Relaxed point defects in Pb4Sn2Sb2O13 (C2221)

Each is one defect in a periodic cell, named by the atoms that it adds and removes. Nearby atoms may have rearranged, and its site needn't be the most stable one. Unless it was free, the lattice is the bulk crystal's, which may come from another functional.

Sb in place of one Sn atom (O104Pb32Sb17Sn15, charge +1), relaxed in r2SCAN:
168
Lattice="-10.6025 -10.6005 0 10.6025 -10.6005 0 0 -10.6005 10.618" pbc="T T T"
O 2.678 -15.898 0.002
O -2.646 -13.798 0.035
O -10.145 -10.603 0
O -5.905 -10.602 0.001
O -2.635 -10.613 0.013
O 4.691 -10.602 0.001
O 7.978 -10.597 0.002
O 2.608 -8.553 0.006
O -7.957 -8.508 0.048
O -0.599 -5.327 0.005
O 2.682 -5.284 0.012
O -2.654 -3.214 0.045
O -0.019 -13.293 0.562
O -5.305 -8.022 0.57
O 5.265 -8.011 0.561
O -0.006 -2.728 0.568
Pb -1.248 -19.899 1.332
Pb 1.367 -17.272 1.339
Sn -3.994 -17.223 1.329
Pb -6.544 -14.588 1.339
Sb -1.327 -14.562 1.33
Pb 4.058 -14.607 1.34
Pb 6.676 -11.975 1.345
Sn -9.293 -11.922 1.329
Sn 1.321 -11.921 1.33
Sb -6.632 -9.266 1.331
Sb 3.97 -9.274 1.33
Sn -3.986 -6.621 1.327
Sb -1.332 -3.972 1.329
Pb -3.951 -11.98 1.352
Pb -1.299 -9.3 1.372
Pb 1.361 -6.624 1.373
O -2.598 -15.876 2.101
O -7.897 -10.581 2.111
O 2.706 -10.579 2.11
O -2.595 -5.282 2.11
O 3.232 -18.541 2.604
O 0.002 -15.28 2.649
O -2.072 -13.237 2.596
O 8.541 -13.239 2.598
O -0.013 -11.098 2.626
O 3.221 -7.927 2.567
O 0.004 -4.689 2.65
O 0.003 -21.702 2.663
O -3.237 -18.538 2.707
O -5.305 -16.403 2.652
O 5.303 -16.411 2.658
O -8.536 -13.239 2.71
O 2.069 -13.237 2.715
O -5.302 -9.986 2.656
O 5.3 -9.984 2.654
O -3.231 -7.945 2.704
O -2.706 -21.179 3.201
O -8.015 -15.884 3.196
O 2.592 -15.884 3.205
O -2.703 -10.574 3.195
Pb -6.663 -11.98 3.947
Sn -1.316 -22.517 3.983
Sb -3.973 -19.866 3.977
Pb 1.253 -19.909 3.969
Pb -1.377 -17.263 3.96
Sn -6.616 -17.224 3.973
Sn 3.984 -17.22 3.985
Sb -9.276 -14.566 3.977
Pb -4.06 -14.599 3.97
Sb 1.329 -14.567 3.98
Pb 6.545 -14.6 3.972
Pb 3.936 -11.975 3.976
Sn -1.311 -11.922 3.974
Sb -3.975 -9.266 3.977
Pb 1.249 -9.302 3.98
Pb -1.37 -6.669 3.977
O 0.013 -23.912 4.741
O -5.298 -18.62 4.733
O 5.302 -18.625 4.741
O 0.007 -13.317 4.737
O -4.689 -21.199 5.313
O -0.457 -21.207 5.331
O 2.637 -21.215 5.295
O -2.647 -19.106 5.259
O -7.951 -17.995 5.35
O -9.999 -15.901 5.306
O -5.771 -15.899 5.306
O -2.683 -15.891 5.304
O 0.607 -15.902 5.311
O 4.841 -15.903 5.311
O 7.924 -15.895 5.307
O -7.957 -13.803 5.267
O 2.655 -13.812 5.266
O -4.703 -10.596 5.313
O -0.46 -10.599 5.3
O 2.628 -10.597 5.31
O -2.65 -8.508 5.26
O -2.644 -23.296 5.359
O 2.663 -18.004 5.386
O -2.65 -12.686 5.356
O 0.013 -18.486 5.884
O -5.297 -13.181 5.879
O 5.315 -13.186 5.889
O 0.007 -7.884 5.877
Pb -1.368 -25.142 6.649
Sb -3.966 -22.533 6.64
Pb 1.256 -22.538 6.602
Sn -1.313 -19.875 6.637
Pb 3.969 -19.841 6.608
Sb -9.275 -17.237 6.639
Pb -4.061 -17.194 6.635
Sb 1.323 -17.236 6.643
Pb 6.559 -17.198 6.644
Sn -6.617 -14.577 6.641
Sn 3.987 -14.586 6.639
Pb -1.378 -14.522 6.646
Sb -3.979 -11.936 6.643
Pb 1.25 -11.897 6.642
Sn -1.315 -9.284 6.637
Pb -6.673 -19.828 6.653
O -2.684 -21.229 7.426
O -8.013 -15.917 7.418
O 2.6 -15.946 7.428
O -2.718 -10.619 7.42
O -3.224 -23.853 7.919
O -8.535 -18.564 7.905
O -3.241 -13.261 7.909
O -0.002 -27.118 7.962
O 3.22 -23.835 8.009
O -5.293 -21.817 7.968
O 5.272 -21.81 7.957
O 0.04 -20.647 7.995
O -2.067 -18.568 8.021
O 2.031 -18.598 7.952
O 8.533 -18.565 8.019
O 0.002 -16.525 7.968
O -5.308 -15.398 7.965
O 5.3 -15.402 7.966
O 3.235 -13.27 8.023
O -0.002 -10.104 7.962
O -2.596 -26.523 8.506
O -7.895 -21.224 8.506
O -2.597 -15.926 8.509
O 2.666 -21.187 8.561
Sb -1.33 -27.837 9.286
Sn -3.989 -25.182 9.287
Pb 1.367 -25.14 9.277
Sb -6.63 -22.536 9.287
Pb -1.305 -22.543 9.285
Sb 3.968 -22.536 9.297
Sn -9.291 -19.883 9.287
Sb 1.31 -19.883 9.288
Pb -3.939 -19.837 9.28
Pb 6.677 -19.829 9.275
Pb -6.555 -17.202 9.282
Sb -1.33 -17.239 9.28
Pb 4.07 -17.172 9.284
Sn -3.991 -14.584 9.288
Pb 1.372 -14.522 9.279
Pb -1.252 -11.897 9.283
O -0.01 -29.083 10.049
O -5.308 -23.784 10.047
O 5.291 -23.785 10.047
O 0.025 -18.525 10.004
O -2.662 -28.594 10.567
O -4.843 -26.502 10.615
O -0.606 -26.494 10.613
O -7.957 -23.295 10.57
O 2.646 -23.296 10.573
O 0.524 -21.161 10.585
O -2.632 -18.005 10.578
O -4.838 -15.907 10.617

Sn in place of one Sb atom (O104Pb32Sb15Sn17, charge -1), relaxed in r2SCAN:
168
Lattice="-10.6025 -10.6005 0 10.6025 -10.6005 0 0 -10.6005 10.618" pbc="T T T"
O -0.601 -15.905 0.003
O -2.632 -13.812 0.041
O -5.858 -10.567 0.043
O 0.457 -10.602 0
O 4.693 -10.601 -0.001
O -7.956 -8.51 0.048
O 2.645 -8.509 0.047
O -4.844 -5.293 0.003
O -0.619 -5.309 0.011
O -2.669 -3.21 0.054
O 0.001 -13.322 0.573
O -5.321 -7.988 0.58
O 5.295 -8.024 0.57
O -0.039 -2.708 0.578
Pb -1.242 -19.905 1.33
Pb 1.374 -17.277 1.336
Sn -3.991 -17.223 1.332
Pb -6.546 -14.552 1.29
Sb -1.324 -14.565 1.334
Pb 4.052 -14.599 1.339
Pb -3.973 -11.977 1.303
Pb 6.67 -11.968 1.343
Sn -9.291 -11.932 1.329
Sn 1.312 -11.918 1.33
Sb -6.622 -9.265 1.334
Pb -1.265 -9.308 1.33
Sb 3.971 -9.265 1.331
Pb 1.378 -6.651 1.331
Sn -3.988 -6.614 1.331
Sb -1.338 -3.968 1.333
O -2.594 -15.88 2.107
O -7.896 -10.581 2.111
O 2.706 -10.578 2.108
O -2.601 -5.277 2.121
O 3.233 -18.538 2.6
O -2.061 -13.243 2.604
O 8.526 -13.239 2.603
O 5.304 -9.983 2.647
O 3.233 -7.934 2.595
O 0.001 -21.705 2.651
O -3.224 -18.54 2.704
O -5.292 -16.404 2.663
O 5.3 -16.397 2.658
O 0.004 -15.294 2.651
O -8.542 -13.229 2.735
O 2.065 -13.24 2.704
O 0.001 -11.099 2.655
O -5.309 -9.974 2.682
O -3.236 -7.932 2.716
O -0.005 -4.681 2.658
O -2.701 -21.176 3.191
O -8.018 -15.885 3.207
O 2.593 -15.883 3.195
O -2.699 -10.568 3.208
Sn -1.312 -22.52 3.977
Sb -3.971 -19.863 3.972
Pb 1.251 -19.907 3.966
Pb -1.372 -17.269 3.966
Sn -6.614 -17.218 3.979
Sn 3.987 -17.22 3.981
Sb -9.275 -14.568 3.984
Pb -4.057 -14.604 3.958
Sb 1.327 -14.566 3.974
Pb 6.542 -14.595 3.983
Pb -6.673 -11.971 3.961
Pb 3.934 -11.973 3.973
Sn -1.312 -11.918 3.981
Sb -3.97 -9.263 3.985
Pb 1.251 -9.307 3.989
Pb -1.373 -6.666 3.972
O 0.004 -23.919 4.743
O -5.283 -18.61 4.732
O 5.313 -18.612 4.746
O 0.001 -13.327 4.734
O 2.661 -13.814 5.241
O -4.684 -21.208 5.283
O -0.456 -21.2 5.304
O 2.627 -21.197 5.307
O -2.642 -19.109 5.258
O -10.006 -15.896 5.314
O -5.761 -15.898 5.31
O -2.679 -15.896 5.305
O 0.607 -15.904 5.307
O 4.839 -15.901 5.311
O 7.924 -15.89 5.313
O -7.951 -13.809 5.27
O -4.695 -10.597 5.317
O -0.463 -10.591 5.304
O 2.638 -10.602 5.317
O -2.649 -8.497 5.268
O -2.644 -23.294 5.354
O -7.952 -17.986 5.354
O 2.653 -18 5.353
O -2.646 -12.691 5.359
O 0.01 -18.488 5.87
O -5.294 -13.182 5.881
O 5.312 -13.186 5.876
O 0.008 -7.88 5.884
Sb -3.969 -22.529 6.636
Pb 1.248 -22.498 6.64
Sn -1.308 -19.879 6.639
Sb -9.272 -17.229 6.639
Pb -4.053 -17.21 6.639
Sb 1.326 -17.241 6.64
Pb 6.548 -17.191 6.648
Sn -6.613 -14.581 6.639
Sn 3.98 -14.583 6.639
Pb -1.359 -14.531 6.648
Sb -3.973 -11.935 6.64
Sn -1.317 -9.282 6.636
Pb -1.375 -25.123 6.658
Pb -6.671 -19.859 6.7
Pb 3.93 -19.826 6.651
Pb 1.291 -11.894 6.692
O -2.679 -21.231 7.411
O -8.011 -15.912 7.419
O 2.601 -15.948 7.412
O -2.714 -10.619 7.42
O -3.231 -23.866 7.903
O -5.264 -21.777 7.922
O 2.062 -18.576 7.901
O -8.54 -18.54 7.916
O -3.236 -13.264 7.907
O -0.003 -27.115 7.964
O 3.234 -23.864 8.022
O 5.299 -21.82 7.965
O 0.007 -20.702 7.959
O -2.069 -18.563 8.016
O 8.532 -18.561 8.02
O -0.012 -16.529 7.953
O -5.303 -15.403 7.964
O 5.303 -15.401 7.963
O 3.179 -13.3 7.983
O -0.028 -10.097 7.976
O -7.934 -21.186 8.445
O -2.594 -26.522 8.51
O 2.705 -21.224 8.51
O -2.599 -15.923 8.508
Sb -1.328 -27.836 9.288
Sn -3.987 -25.182 9.295
Pb 1.366 -25.129 9.276
Sn -6.629 -22.535 9.286
Pb -1.255 -22.503 9.278
Sb 3.971 -22.536 9.288
Sn -9.29 -19.882 9.28
Pb -3.973 -19.862 9.27
Sn 1.31 -19.883 9.29
Pb 6.67 -19.825 9.276
Pb -6.549 -17.206 9.286
Sb -1.334 -17.237 9.288
Pb 4.054 -17.196 9.277
Sn -3.991 -14.582 9.287
Pb 1.399 -14.48 9.268
Pb -1.248 -11.9 9.283
O -0.008 -29.086 10.047
O 5.29 -23.783 10.047
O -0.011 -18.485 10.049
O -5.269 -23.817 10.1
O -2.653 -28.597 10.571
O -4.838 -26.524 10.61
O 2.679 -26.496 10.616
O -7.992 -23.36 10.607
O 2.645 -23.291 10.57
O -10.14 -21.205 10.616
O -2.637 -21.206 10.603
O 7.977 -21.196 10.616
O -2.656 -17.992 10.575
O 2.689 -15.886 10.601
